Relaxed point defects in TiO2 (Pbca)

Each is one defect in a periodic cell, named by the atoms that it adds and removes. Nearby atoms may have rearranged, and its site needn't be the most stable one. Unless it was free, the lattice is the bulk crystal's, which may come from another functional.

One O vacancy (O63Ti32, charge +2), loosely relaxed in r2SCAN:
95
Lattice="0 9.1885 -5.4542 0 -9.1885 -5.4542 -10.2708 0 -5.4542" pbc="T T T"
O -8.654 0.104 -14.477
Ti -8.421 -1.152 -13.17
O -10.076 -2.151 -13
O -7.875 2.473 -13.038
O -6.775 -0.077 -12.831
Ti -9.642 3.181 -12.848
O -8.634 4.482 -11.752
O -8.673 -4.709 -11.695
O -9.318 -0.134 -11.709
O -4.191 -0.059 -11.722
O -7.476 -2.11 -11.596
O -5.299 2.48 -11.516
Ti -5.792 -1.11 -11.449
Ti -6.98 3.401 -11.42
Ti -8.283 -3.282 -10.526
Ti -9.569 -7.989 -10.406
Ti -3.287 -3.349 -10.373
Ti -8.414 5.75 -10.379
O -7.883 -7.069 -10.312
O -4.968 -2.463 -10.327
Ti -9.513 1.06 -10.272
Ti -4.418 1.25 -10.342
O -7.889 2.095 -10.306
O -2.743 2.132 -10.304
O -10.081 6.723 -10.293
O -10.048 -2.637 -10.206
O -6.818 -4.497 -10.083
O -6.069 0.104 -10.084
O -0.94 0.109 -10.089
O -6.767 4.68 -10.087
O -4.216 -4.498 -9.027
O -8.616 0.042 -8.987
O -3.486 0.112 -8.989
O -9.33 4.681 -9.009
O -4.201 4.695 -9.012
O -5.317 -7.067 -8.797
O -7.609 -2.57 -8.789
O -2.391 -2.475 -8.8
O -5.314 2.125 -8.787
O -0.151 2.151 -8.815
O -7.525 6.722 -8.811
Ti -6.993 -7.977 -8.72
Ti -5.845 -3.432 -8.692
Ti -0.704 -3.412 -8.722
Ti -6.983 1.175 -8.693
Ti -1.851 1.198 -8.713
Ti -5.849 5.808 -8.703
Ti -4.422 -5.794 -7.677
Ti -3.281 -1.184 -7.652
Ti -9.56 3.41 -7.651
Ti -4.438 3.435 -7.661
O -2.746 -6.709 -7.587
O -10.108 -2.125 -7.567
O -4.956 -2.115 -7.6
Ti -8.415 -1.253 -7.594
O -7.878 2.476 -7.578
O -2.739 2.503 -7.595
O -4.954 7.104 -7.595
Ti -3.304 8.076 -7.628
O -0.739 4.476 -7.524
O -6.073 -4.69 -7.362
O -0.947 -4.697 -7.385
O -6.761 -0.113 -7.366
O -1.601 -0.093 -7.353
O -6.074 4.519 -7.358
O -3.513 -4.688 -6.296
O -9.334 -0.103 -6.28
O -4.186 -0.099 -6.276
O -3.485 4.524 -6.301
O -0.19 -6.716 -6.077
O -7.52 -2.14 -6.077
O -2.381 -2.132 -6.068
O -5.309 2.49 -6.06
O -2.394 7.084 -6.072
Ti -1.852 -5.766 -5.997
Ti -5.841 -1.177 -5.993
Ti -0.722 -1.191 -6.024
O -0.229 2.395 -6.022
Ti -7.002 3.394 -5.991
Ti -1.957 3.421 -5.958
Ti -0.709 8.007 -5.965
Ti -3.328 -3.429 -4.969
O -4.974 -2.481 -4.869
Ti -4.442 1.178 -4.94
O -2.743 2.14 -4.856
O -6.072 0.103 -4.655
O -1.61 4.709 -4.679
O -1.627 -4.488 -4.639
O -0.931 0.028 -4.614
O -3.508 0.12 -3.551
Ti -0.865 -3.281 -3.276
O -2.449 -2.44 -3.343
Ti -1.843 1.188 -3.251
O -0.163 2.093 -3.336
O -1.627 -0.079 -1.907

One Ti vacancy (O64Ti31, charge -4), loosely relaxed in r2SCAN:
95
Lattice="0 9.1885 -5.4542 0 -9.1885 -5.4542 -10.2708 0 -5.4542" pbc="T T T"
O -8.637 0.025 -14.418
Ti -8.389 -1.169 -13.102
Ti -9.584 3.367 -13.137
O -10.101 -2.121 -13.028
O -7.909 2.451 -13.015
O -6.742 -0.113 -12.811
O -8.648 -4.678 -11.722
O -9.33 -0.088 -11.717
O -4.169 -0.083 -11.706
O -8.642 4.5 -11.715
O -7.501 -2.119 -11.484
Ti -5.859 -1.135 -11.486
O -5.324 2.476 -11.505
Ti -7.002 3.405 -11.467
Ti -3.246 -3.349 -10.403
Ti -9.565 1.194 -10.364
Ti -4.433 1.187 -10.363
O -7.702 -6.98 -10.29
Ti -8.381 -3.399 -10.344
O -10.082 -2.48 -10.324
O -4.931 -2.452 -10.299
O -7.885 2.121 -10.311
O -2.77 2.125 -10.285
Ti -8.425 5.738 -10.341
O -10.058 6.717 -10.316
O -6.727 -4.456 -10.133
O -6.089 0.104 -10.101
O -6.737 4.669 -10.102
O -1.13 -0.032 -10.032
O -9.328 -4.512 -9.008
O -4.184 -4.51 -9.009
O -8.628 0.1 -9.004
O -9.343 4.695 -8.994
O -4.166 4.683 -9.001
Ti -7.199 -8.018 -8.866
O -3.593 0.11 -8.95
O -5.302 -7.098 -8.778
O -7.5 -2.498 -8.788
O -2.39 -2.456 -8.794
Ti -1.76 1.161 -8.808
O -5.339 2.141 -8.795
O -7.503 6.683 -8.767
Ti -5.831 -3.387 -8.748
Ti -0.687 -3.402 -8.731
Ti -7.009 1.184 -8.703
O -0.264 2.165 -8.65
Ti -5.825 5.76 -8.711
Ti -4.465 -5.803 -7.708
Ti -3.267 -1.145 -7.655
O -2.763 -6.72 -7.58
O -10.07 -2.155 -7.626
O -4.943 -2.129 -7.565
Ti -8.439 -1.145 -7.565
O -7.891 2.486 -7.593
Ti -4.398 3.387 -7.645
O -4.926 7.068 -7.579
Ti -3.231 7.969 -7.622
O -2.77 2.478 -7.55
Ti -9.626 3.369 -7.535
O -6.094 -4.707 -7.4
O -0.993 -4.644 -7.389
O -6.722 -0.087 -7.373
O -6.051 4.517 -7.378
O -0.95 4.517 -7.356
O -1.64 -0.09 -7.349
O -3.552 -4.67 -6.285
O -9.309 -0.153 -6.323
O -3.517 4.51 -6.266
O -4.182 -0.108 -6.236
O -0.267 -6.66 -6.149
O -7.494 -2.135 -6.051
O -2.374 -2.125 -6.051
O -5.285 2.466 -6.072
O -2.376 7.056 -6.084
Ti -1.851 -5.806 -6.007
Ti -5.833 -1.211 -5.979
Ti -0.708 -1.19 -6.002
O -0.18 2.502 -6.004
Ti -7.014 3.386 -5.994
Ti -1.877 3.412 -6.002
Ti -0.586 8.155 -5.933
Ti -3.264 -3.45 -4.957
Ti -4.448 1.185 -4.888
O -4.945 -2.483 -4.85
O -2.753 2.12 -4.839
O -1.629 -4.499 -4.655
O -1.63 4.701 -4.65
O -6.072 0.066 -4.634
O -0.94 0.086 -4.633
O -3.489 0.081 -3.529
O -2.371 -2.468 -3.333
Ti -1.864 1.18 -3.255
O -0.184 2.112 -3.341
Ti -0.694 -3.402 -3.246
O -1.61 -0.081 -1.904

One interstitial O atom (O65Ti32, charge -2), loosely relaxed in r2SCAN:
97
Lattice="0 9.1885 -5.4542 0 -9.1885 -5.4542 -10.2708 0 -5.4542" pbc="T T T"
O -8.503 -0.018 -14.582
O -10.136 1.414 -13.671
Ti -9.708 3.221 -13.274
O -10.087 -2.095 -13.052
Ti -8.399 -1.182 -13.138
O -7.87 2.518 -13.09
O -6.762 -0.062 -12.812
O -8.675 4.496 -11.768
O -8.648 -4.688 -11.719
O -9.303 -0.113 -11.709
O -4.204 -0.089 -11.733
O -7.504 -2.119 -11.528
Ti -5.85 -1.197 -11.457
O -5.342 2.477 -11.542
Ti -7.035 3.433 -11.52
Ti -3.266 -3.379 -10.367
Ti -9.559 1.207 -10.39
Ti -4.463 1.19 -10.404
O -2.849 2.14 -10.352
Ti -8.442 5.731 -10.433
O -7.946 -7.024 -10.289
Ti -8.417 -3.392 -10.34
O -4.95 -2.461 -10.305
O -10.061 -2.437 -10.301
O -7.878 2.12 -10.339
O -10.105 6.728 -10.312
Ti -9.661 -7.927 -10.242
O -6.743 -4.49 -10.089
O -6.097 0.084 -10.093
O -0.992 0.122 -10.116
O -6.78 4.693 -10.127
O -9.315 -4.46 -8.998
O -4.177 -4.484 -8.985
O -8.664 0.127 -8.982
O -3.491 0.147 -9.013
O -9.352 4.704 -9.033
O -4.19 4.697 -9.008
O -5.299 -7.057 -8.787
O -2.38 -2.456 -8.787
O -7.508 -2.446 -8.782
Ti -1.796 1.316 -8.763
O -5.328 2.134 -8.792
O -7.522 6.679 -8.768
Ti -6.978 -7.999 -8.73
Ti -5.841 -3.373 -8.694
Ti -0.697 -3.419 -8.677
Ti -6.998 1.198 -8.741
Ti -5.857 5.789 -8.739
Ti -3.245 -1.109 -7.685
Ti -9.542 3.381 -7.664
Ti -4.438 3.439 -7.664
Ti -3.263 8.012 -7.668
O -2.708 -6.7 -7.575
Ti -4.368 -5.766 -7.626
O -10.081 -2.1 -7.566
O -4.956 -2.091 -7.578
Ti -8.423 -1.113 -7.587
O -7.855 2.504 -7.606
O -2.748 2.494 -7.583
O -4.963 7.084 -7.592
O -6.052 -4.658 -7.359
O -6.762 -0.061 -7.367
O -6.074 4.516 -7.371
O -0.951 4.465 -7.421
O -0.911 -4.677 -7.32
O -1.663 -0.087 -7.349
O -0.144 -6.892 -6.368
O -4.195 -0.063 -6.285
O -3.506 4.526 -6.272
O -3.481 -4.71 -6.246
O -9.336 -0.099 -6.235
O -7.511 -2.105 -6.056
O -2.393 -2.09 -6.064
O -5.321 2.5 -6.056
O -2.393 7.088 -6.055
Ti -5.832 -1.181 -5.997
Ti -0.712 -1.132 -6.01
O -0.18 2.533 -6.046
Ti -7.01 3.434 -5.966
Ti -1.864 3.438 -5.972
Ti -0.682 8.017 -5.982
Ti -1.694 -5.825 -5.829
Ti -3.263 -3.389 -4.983
O -4.975 -2.45 -4.853
Ti -4.422 1.21 -4.936
O -2.742 2.144 -4.86
O -1.618 -4.312 -4.693
O -6.049 0.127 -4.659
O -0.943 0.108 -4.652
O -1.624 4.709 -4.633
O -0.654 -6.425 -4.204
O -3.496 0.118 -3.553
O -0.189 2.171 -3.451
Ti -0.678 -3.376 -3.254
O -2.389 -2.45 -3.308
Ti -1.848 1.219 -3.243
O -1.621 -0.086 -1.928

One interstitial Ti atom (O64Ti33, charge +4), loosely relaxed in r2SCAN:
97
Lattice="0 9.1885 -5.4542 0 -9.1885 -5.4542 -10.2708 0 -5.4542" pbc="T T T"
O -8.657 0.091 -14.447
Ti -8.387 -1.166 -13.118
Ti -9.536 3.367 -13.098
O -10.055 -2.133 -13.009
O -7.869 2.464 -13.009
O -6.719 -0.089 -12.808
O -8.676 -4.706 -11.686
O -9.281 -0.117 -11.723
O -8.623 4.49 -11.711
O -3.903 0.049 -11.642
O -7.463 -2.117 -11.484
O -5.305 2.483 -11.469
Ti -5.879 -1.211 -11.432
Ti -6.981 3.384 -11.441
Ti -9.526 -7.989 -10.385
Ti -8.4 -3.44 -10.353
Ti -9.511 1.177 -10.432
Ti -8.326 5.726 -10.364
O -7.908 -7.061 -10.29
Ti -3.247 -3.335 -10.343
O -10.062 -2.474 -10.278
O -4.922 -2.438 -10.27
O -1.106 0.144 -10.266
O -7.872 2.124 -10.281
O -2.776 2.193 -10.248
O -10.025 6.726 -10.228
O -6.742 -4.494 -10.072
O -6.064 0.12 -10.081
Ti -4.639 1.313 -10.11
O -6.723 4.685 -10.073
O -9.312 -4.507 -8.984
O -4.148 -4.499 -8.973
O -8.657 0.096 -8.971
O -9.31 4.677 -8.985
O -4.18 4.719 -8.958
O -3.509 0.173 -8.921
O -5.308 -7.072 -8.754
O -7.492 -2.476 -8.768
O -2.353 -2.428 -8.802
O -0.166 2.091 -8.805
O -7.493 6.715 -8.762
Ti -6.982 -8.008 -8.707
Ti -5.816 -3.392 -8.701
Ti -0.689 -3.366 -8.725
O -5.4 2.185 -8.686
Ti -5.851 5.782 -8.691
Ti -7.111 1.199 -8.641
Ti -1.867 1.24 -8.566
Ti -3.269 7.919 -7.759
Ti -4.453 -5.763 -7.655
Ti -9.569 3.405 -7.683
O -10.035 -2.167 -7.551
Ti -8.346 -1.202 -7.635
Ti -3.279 -1.161 -7.621
O -4.935 -2.122 -7.543
O -7.919 2.466 -7.522
O -2.756 2.501 -7.514
Ti -4.411 3.514 -7.536
O -4.935 7.126 -7.516
O -2.69 -6.867 -7.431
O -6.04 -4.715 -7.362
O -0.915 -4.644 -7.351
O -1.58 -0.104 -7.362
O -0.917 4.505 -7.351
O -6.755 -0.098 -7.347
O -6.087 4.538 -7.321
O -3.486 -4.668 -6.271
O -4.181 -0.084 -6.252
O -9.31 -0.149 -6.226
O -3.484 4.548 -6.244
Ti -2.295 -8.261 -6.123
O -0.322 -6.823 -6.095
O -2.371 -2.122 -6.055
O -0.172 2.46 -6.084
O -2.33 7.065 -6.107
Ti -1.808 -5.536 -5.995
O -7.486 -2.139 -6.042
Ti -0.67 -1.266 -6.014
Ti -5.836 -1.185 -5.977
O -5.314 2.513 -6.017
Ti -6.995 3.433 -5.957
Ti -1.804 3.487 -5.979
Ti -0.559 7.806 -6.002
Ti -3.319 -3.366 -4.903
Ti -4.462 1.186 -4.918
O -4.946 -2.44 -4.797
O -2.759 2.182 -4.824
O -0.911 0.085 -4.692
O -1.612 -4.459 -4.582
O -6.082 0.119 -4.64
O -1.589 4.727 -4.622
O -3.488 0.095 -3.564
Ti -1.814 1.199 -3.527
O -2.355 -2.464 -3.365
O -0.181 2.144 -3.382
Ti -0.652 -3.432 -3.254
O -1.533 -0.123 -2.007

O in place of one Ti atom (O65Ti31, charge -2), loosely relaxed in r2SCAN:
96
Lattice="0 9.1885 -5.4542 0 -9.1885 -5.4542 -10.2708 0 -5.4542" pbc="T T T"
O -8.618 0.021 -14.437
Ti -8.4 -1.179 -13.11
Ti -9.58 3.364 -13.138
O -10.104 -2.157 -13.005
O -7.915 2.446 -12.981
O -6.757 -0.115 -12.783
O -8.661 -4.718 -11.713
O -9.349 -0.095 -11.739
O -4.186 -0.09 -11.719
O -8.635 4.521 -11.722
O -7.516 -2.128 -11.485
Ti -5.87 -1.167 -11.481
O -5.311 2.481 -11.495
Ti -7.005 3.416 -11.46
O -9.558 -7.887 -11.17
Ti -8.406 -3.433 -10.391
Ti -3.274 -3.406 -10.365
Ti -9.564 1.188 -10.393
Ti -4.415 1.165 -10.364
Ti -8.409 5.788 -10.389
O -10.083 -2.462 -10.286
O -4.929 -2.465 -10.289
O -7.883 2.132 -10.289
O -2.729 2.104 -10.301
O -10.099 6.7 -10.281
O -7.582 -6.915 -10.204
O -6.74 -4.409 -10.122
O -6.071 0.095 -10.086
O -6.753 4.692 -10.105
O -1.165 -0.097 -10.004
O -9.315 -4.477 -8.981
O -4.197 -4.508 -8.985
O -8.616 0.087 -9.044
O -3.585 0.101 -8.955
O -9.326 4.681 -9.017
O -4.166 4.686 -9.004
Ti -7.179 -8.035 -8.811
O -5.267 -7.12 -8.759
O -7.517 -2.453 -8.765
O -2.385 -2.493 -8.761
Ti -1.751 1.163 -8.779
O -5.319 2.134 -8.794
O -7.518 6.681 -8.771
Ti -5.805 -3.408 -8.723
Ti -0.71 -3.422 -8.683
Ti -6.977 1.191 -8.741
O -0.259 2.181 -8.689
Ti -5.839 5.758 -8.705
Ti -4.466 -5.862 -7.682
Ti -8.375 -1.192 -7.698
Ti -9.498 3.384 -7.714
Ti -3.279 8.004 -7.657
O -2.755 -6.722 -7.588
O -4.97 -2.116 -7.566
Ti -3.279 -1.146 -7.648
O -7.827 2.498 -7.591
O -2.75 2.477 -7.56
Ti -4.378 3.388 -7.648
O -4.961 7.072 -7.581
O -10.061 -2.08 -7.542
O -6.083 -4.708 -7.378
O -6.036 4.521 -7.37
O -0.896 -4.755 -7.341
O -6.794 -0.066 -7.341
O -1.65 -0.096 -7.338
O -0.937 4.539 -7.338
O -9.608 0.071 -6.457
O -0.189 -6.873 -6.275
O -4.209 -0.104 -6.256
O -3.506 4.503 -6.259
O -3.477 -4.717 -6.247
O -5.258 2.479 -6.073
O -2.419 7.032 -6.081
Ti -1.913 -5.747 -5.966
O -7.571 -2.053 -6.035
O -2.385 -2.132 -6.043
Ti -5.838 -1.176 -5.965
Ti -0.71 -1.191 -5.985
O -0.169 2.502 -6.03
Ti -6.975 3.403 -5.973
Ti -1.862 3.412 -5.992
Ti -0.775 8.02 -5.872
Ti -3.255 -3.399 -4.893
O -4.939 -2.488 -4.864
Ti -4.437 1.205 -4.902
O -2.743 2.108 -4.846
O -1.585 -4.511 -4.633
O -6.064 0.063 -4.615
O -0.934 0.08 -4.625
O -1.629 4.673 -4.615
O -3.494 0.066 -3.57
O -0.169 2.109 -3.381
O -2.368 -2.482 -3.331
Ti -1.858 1.171 -3.25
Ti -0.661 -3.374 -3.21
O -1.694 -0.101 -1.901

O in place of one Ti atom (O65Ti31, charge -4), loosely relaxed in r2SCAN:
96
Lattice="0 9.1885 -5.4542 0 -9.1885 -5.4542 -10.2708 0 -5.4542" pbc="T T T"
O -8.628 -0.174 -14.463
Ti -9.5 3.293 -13.258
Ti -8.416 -1.267 -13.067
O -10.122 -2.16 -13.017
O -7.862 2.361 -12.878
O -6.779 -0.122 -12.804
O -8.636 4.478 -11.757
O -8.662 -4.68 -11.719
O -9.345 -0.111 -11.725
O -4.18 -0.088 -11.71
O -7.494 -2.144 -11.489
Ti -5.86 -1.129 -11.502
O -5.313 2.472 -11.506
Ti -6.986 3.39 -11.461
O -7.496 -6.983 -10.368
Ti -3.254 -3.363 -10.422
Ti -9.565 1.196 -10.382
Ti -4.452 1.176 -10.359
Ti -8.444 5.695 -10.376
Ti -8.4 -3.369 -10.31
O -10.093 -2.473 -10.321
O -4.934 -2.458 -10.313
O -7.891 2.123 -10.271
O -2.793 2.112 -10.291
O -10.076 6.695 -10.327
O -6.738 -4.438 -10.143
O -6.103 0.097 -10.105
O -6.745 4.667 -10.1
O -1.15 -0.058 -10.035
O -8.782 -6.974 -9.683
O -9.322 -4.459 -8.998
O -4.201 -4.519 -9.031
O -8.639 0.097 -9
O -9.354 4.673 -9.011
O -4.165 4.671 -9.025
O -3.625 0.086 -8.944
Ti -7.319 -8.101 -8.824
O -5.317 -7.114 -8.777
Ti -5.826 -3.387 -8.751
Ti -0.706 -3.416 -8.754
O -7.502 -2.487 -8.793
O -2.404 -2.477 -8.8
Ti -1.831 1.107 -8.817
O -5.352 2.143 -8.798
Ti -5.803 5.826 -8.798
O -7.503 6.625 -8.753
Ti -7.027 1.195 -8.709
O -0.404 2.144 -8.557
Ti -4.486 -5.825 -7.732
Ti -4.371 3.378 -7.657
O -2.779 -6.727 -7.595
O -10.081 -2.157 -7.618
O -4.963 -2.145 -7.565
Ti -3.293 -1.174 -7.633
Ti -8.454 -1.138 -7.558
O -7.892 2.51 -7.604
Ti -9.653 3.35 -7.557
O -4.933 7.082 -7.599
Ti -3.23 7.975 -7.64
O -2.801 2.441 -7.535
O -6.106 -4.719 -7.412
O -1.001 -4.659 -7.403
O -6.741 -0.085 -7.363
O -0.933 4.48 -7.378
O -6.02 4.563 -7.396
O -1.667 -0.125 -7.348
O -3.553 -4.68 -6.303
O -9.327 -0.149 -6.324
O -3.503 4.509 -6.298
O -0.302 -6.693 -6.192
O -4.21 -0.109 -6.237
O -2.393 -2.138 -6.054
O -5.302 2.492 -6.087
Ti -6.968 3.585 -6.149
O -2.383 7.048 -6.095
Ti -1.867 -5.826 -6.024
O -7.512 -2.14 -6.045
Ti -5.865 -1.176 -5.986
Ti -0.728 -1.189 -5.997
O -0.155 2.493 -6.013
Ti -1.845 3.395 -6.027
Ti -0.6 8.138 -5.939
Ti -3.25 -3.485 -4.966
O -4.944 -2.488 -4.864
Ti -4.492 1.218 -4.886
O -2.774 2.112 -4.855
O -1.623 -4.513 -4.668
O -1.637 4.679 -4.663
O -6.094 0.046 -4.614
O -0.951 0.082 -4.641
O -3.498 0.078 -3.542
O -0.194 2.109 -3.363
O -2.378 -2.477 -3.339
Ti -1.881 1.174 -3.274
Ti -0.705 -3.415 -3.222
O -1.619 -0.083 -1.916

O in place of one Ti atom (O65Ti31, charge -1, atomic moments summing to 0.9 μB), loosely relaxed in r2SCAN:
96
Lattice="0 9.1885 -5.4542 0 -9.1885 -5.4542 -10.2708 0 -5.4542" pbc="T T T"
O -8.635 0.014 -14.434
Ti -8.397 -1.191 -13.114
Ti -9.58 3.367 -13.143
O -10.104 -2.169 -13
O -7.914 2.447 -13.005
O -6.76 -0.118 -12.803
O -8.66 -4.723 -11.733
O -9.341 -0.098 -11.733
O -4.179 -0.096 -11.714
O -8.627 4.521 -11.733
O -7.51 -2.143 -11.49
Ti -5.873 -1.168 -11.486
O -5.311 2.475 -11.499
Ti -7.007 3.415 -11.462
O -9.725 -7.914 -11.007
Ti -8.409 -3.453 -10.417
Ti -3.274 -3.43 -10.361
Ti -9.566 1.177 -10.392
Ti -4.417 1.162 -10.351
Ti -8.392 5.804 -10.42
O -7.669 -6.978 -10.267
O -10.072 -2.458 -10.28
O -4.922 -2.476 -10.302
O -7.89 2.134 -10.294
O -2.718 2.106 -10.312
O -10.097 6.695 -10.279
O -6.745 -4.444 -10.119
O -6.079 0.095 -10.098
O -6.747 4.7 -10.12
O -1.169 -0.114 -10.002
O -9.316 -4.473 -8.983
O -4.18 -4.523 -8.987
O -8.629 0.087 -9.027
O -3.585 0.101 -8.957
O -9.308 4.682 -9.04
O -4.166 4.693 -8.999
Ti -7.191 -8.041 -8.823
O -5.292 -7.112 -8.776
O -7.491 -2.473 -8.799
O -2.379 -2.501 -8.751
Ti -1.767 1.165 -8.764
O -5.323 2.131 -8.796
O -7.517 6.681 -8.783
Ti -5.763 -3.432 -8.735
Ti -0.72 -3.41 -8.69
Ti -6.988 1.189 -8.744
O -0.264 2.175 -8.691
Ti -5.844 5.755 -8.706
Ti -8.32 -1.252 -7.758
Ti -9.489 3.415 -7.77
Ti -4.484 -5.886 -7.675
Ti -4.389 3.391 -7.654
O -2.757 -6.72 -7.578
O -4.96 -2.127 -7.574
Ti -3.278 -1.148 -7.646
O -7.852 2.472 -7.584
O -2.75 2.479 -7.563
O -4.947 7.072 -7.583
Ti -3.281 8.018 -7.64
O -10.036 -2.032 -7.534
O -6.078 -4.717 -7.39
O -6.777 -0.084 -7.366
O -6.051 4.509 -7.382
O -0.874 -4.789 -7.335
O -1.641 -0.098 -7.338
O -0.933 4.546 -7.341
O -9.541 0.229 -6.386
O -4.201 -0.104 -6.255
O -3.507 4.504 -6.263
O -3.497 -4.685 -6.242
O -0.097 -6.869 -6.138
O -7.568 -2.047 -6.055
O -5.263 2.476 -6.069
O -2.394 7.03 -6.07
Ti -1.979 -5.69 -5.968
O -2.383 -2.122 -6.04
Ti -5.831 -1.165 -5.976
Ti -0.704 -1.189 -5.982
O -0.169 2.499 -6.027
Ti -6.98 3.383 -5.97
Ti -1.855 3.408 -5.998
Ti -0.795 8.001 -5.887
Ti -3.263 -3.354 -4.867
O -4.944 -2.472 -4.86
Ti -4.434 1.205 -4.906
O -2.743 2.11 -4.844
O -1.591 -4.484 -4.626
O -6.069 0.071 -4.629
O -0.935 0.087 -4.624
O -1.622 4.669 -4.616
O -3.495 0.075 -3.552
O -2.361 -2.464 -3.324
Ti -1.862 1.177 -3.254
O -0.174 2.108 -3.346
Ti -0.654 -3.362 -3.211
O -1.659 -0.083 -1.884

O in place of one Ti atom (O65Ti31, charge -3, atomic moments summing to 0.9 μB), loosely relaxed in r2SCAN:
96
Lattice="0 9.1885 -5.4542 0 -9.1885 -5.4542 -10.2708 0 -5.4542" pbc="T T T"
O -8.616 -0.121 -14.43
Ti -9.612 3.37 -13.085
O -10.117 -2.154 -13.011
Ti -8.422 -1.265 -13.049
O -7.917 2.435 -12.994
O -6.776 -0.1 -12.787
O -8.662 -4.687 -11.724
O -9.345 -0.107 -11.717
O -4.185 -0.1 -11.706
O -8.65 4.491 -11.705
O -7.499 -2.153 -11.476
Ti -5.852 -1.165 -11.461
O -5.332 2.463 -11.514
Ti -6.999 3.399 -11.461
O -7.492 -7.164 -10.526
Ti -3.25 -3.36 -10.411
Ti -9.569 1.173 -10.355
Ti -4.444 1.176 -10.364
Ti -8.416 -3.41 -10.295
O -10.089 -2.49 -10.31
O -4.956 -2.48 -10.317
O -7.892 2.107 -10.316
O -2.785 2.115 -10.286
Ti -8.442 5.725 -10.335
O -10.077 6.705 -10.312
O -6.757 -4.519 -10.124
O -6.098 0.086 -10.096
O -6.737 4.669 -10.112
O -8.671 -7.02 -9.952
O -1.117 -0.034 -10.03
O -9.339 -4.524 -8.981
O -4.208 -4.52 -9.018
O -8.638 0.092 -9.002
O -3.606 0.097 -8.955
O -9.358 4.682 -8.999
O -4.158 4.686 -9.027
Ti -7.243 -8.123 -8.751
O -5.353 -7.106 -8.791
O -7.51 -2.514 -8.792
O -2.408 -2.468 -8.794
Ti -1.79 1.132 -8.811
O -5.347 2.143 -8.805
Ti -5.781 5.856 -8.835
O -7.495 6.648 -8.756
Ti -5.829 -3.404 -8.728
Ti -0.713 -3.416 -8.742
Ti -7.021 1.191 -8.72
O -0.333 2.163 -8.566
Ti -4.49 -5.828 -7.723
Ti -4.359 3.378 -7.678
O -2.792 -6.733 -7.59
O -10.082 -2.162 -7.615
O -4.963 -2.137 -7.583
Ti -8.458 -1.152 -7.56
Ti -3.285 -1.154 -7.649
O -7.886 2.522 -7.627
Ti -9.656 3.355 -7.557
O -4.944 7.092 -7.603
Ti -3.233 7.977 -7.632
O -2.782 2.459 -7.542
O -6.113 -4.718 -7.401
O -1.002 -4.662 -7.396
O -6.743 -0.077 -7.366
O -6.019 4.588 -7.424
O -1.653 -0.111 -7.346
O -0.969 4.513 -7.339
O -3.56 -4.686 -6.302
O -9.319 -0.148 -6.324
O -3.522 4.51 -6.284
O -0.307 -6.701 -6.186
O -4.209 -0.095 -6.249
Ti -6.927 3.62 -6.209
O -2.387 -2.13 -6.06
O -5.297 2.503 -6.098
O -2.389 7.054 -6.08
Ti -1.871 -5.829 -6.024
O -7.51 -2.137 -6.047
Ti -5.864 -1.176 -6.01
Ti -0.73 -1.189 -5.996
O -0.194 2.504 -5.972
Ti -1.895 3.398 -5.984
Ti -0.598 8.142 -5.934
Ti -3.238 -3.481 -4.981
O -4.93 -2.483 -4.887
Ti -4.491 1.201 -4.892
O -2.784 2.115 -4.841
O -1.625 -4.514 -4.666
O -6.067 0.014 -4.596
O -0.956 0.077 -4.632
O -1.65 4.687 -4.642
O -3.507 0.083 -3.535
O -2.374 -2.474 -3.335
Ti -1.885 1.169 -3.261
O -0.195 2.099 -3.348
Ti -0.716 -3.406 -3.234
O -1.622 -0.085 -1.907
